Relaxed structures: Fm-3m NaBr(110) on F-43m CdS(110)

1 cell of NaBr(110) on 1 of CdS(110), with [1-10] along [1-10]; the film is strained by −0.5% and −0.5% in the plane and +0.4% along its normal. The learned potential PET-MAD placed the film on the substrate, for up to three pairs of terminations. DFT then relaxed up to 6 Å on each side of the interface, with the rest of the substrate held and the rest of the film rigid, and the same atoms of each slab alone.

The interface (9 Br, 11 Cd, 9 Na and 11 S atoms), relaxed in r2SCAN+rVV10:
40
Lattice="4.1451 0 0 0 5.862 0 0 0 53.76" pbc="T T F"
S 2.08 1.59 6.974
Cd 0.007 0.443 7.623
Cd 2.078 2.965 9.071
S 0.005 4.418 9.24
S 2.076 1.511 11.211
Cd 0.003 0.048 11.306
Cd 2.072 2.931 13.316
S 0 4.396 13.316
Cd 0 0 15.388
S 2.072 1.466 15.388
Cd 2.072 2.931 17.461
S 0 4.396 17.461
Cd 0 0 19.533
S 2.072 1.466 19.533
Cd 2.072 2.931 21.606
S 0 4.396 21.606
Cd 4.134 0.032 23.635
S 2.062 1.486 23.692
S 4.122 4.373 25.672
Cd 2.049 2.911 25.817
Cd 4.112 0.147 27.524
S 2.039 1.563 27.923
Na 4.097 2.064 30.048
Br 4.102 4.899 30.058
Br 2.024 2.026 32.127
Na 2.026 4.966 32.105
Na 4.095 2.028 34.209
Br 4.097 4.959 34.201
Br 2.023 2.03 36.298
Na 2.023 4.961 36.298
Na 4.095 2.03 38.389
Br 4.095 4.961 38.389
Br 2.023 2.03 40.481
Na 2.023 4.961 40.481
Na 4.092 2.029 42.54
Br 4.097 4.959 42.592
Br 2.021 2.029 44.629
Na 2.031 4.961 44.758
Na 4.09 2.03 46.572
Br 4.102 4.959 46.803

The strained slab of Fm-3m NaBr(110) alone (9 Br and 9 Na atoms), relaxed in r2SCAN+rVV10:
18
Lattice="4.1451 0 0 0 5.862 0 0 0 30.24" pbc="T T F"
Br 4.095 4.962 6.708
Na 4.087 2.032 6.936
Na 2.021 4.963 8.751
Br 2.017 2.032 8.88
Br 4.092 4.963 10.92
Na 4.09 2.033 10.966
Br 2.019 2.034 13.027
Na 2.019 4.965 13.027
Na 4.091 2.034 15.119
Br 4.091 4.965 15.119
Br 2.019 2.034 17.21
Na 2.019 4.965 17.21
Na 4.088 2.033 19.269
Br 4.093 4.964 19.321
Br 2.017 2.033 21.358
Na 2.027 4.966 21.488
Na 4.087 2.034 23.301
Br 4.098 4.964 23.532
